Relaxed crystal structures

K3TlPr4Te8 (R-3m), relaxed in r2SCAN+rVV10:
{"group": "R-3m", "cell": {"a": 9.217, "c": 24.334}, "sites": [["Tl", "3a", 0, 0, 0], ["K", "9e", 0.5, 0, 0], ["Pr", "3b", 0, 0, 0.5], ["Pr", "9d", 0.5, 0, 0.5], ["Te", "6c", 0, 0, 0.2402], ["Te", "18h", 0.5005, 0.4995, 0.2405]]}

TlPrTe2 (R-3m), relaxed in r2SCANh:
{"group": "R-3m", "cell": {"a": 4.604, "c": 24.392}, "sites": [["Tl", "3a", 0, 0, 0], ["Pr", "3b", 0, 0, 0.5], ["Te", "6c", 0, 0, 0.2407]]}
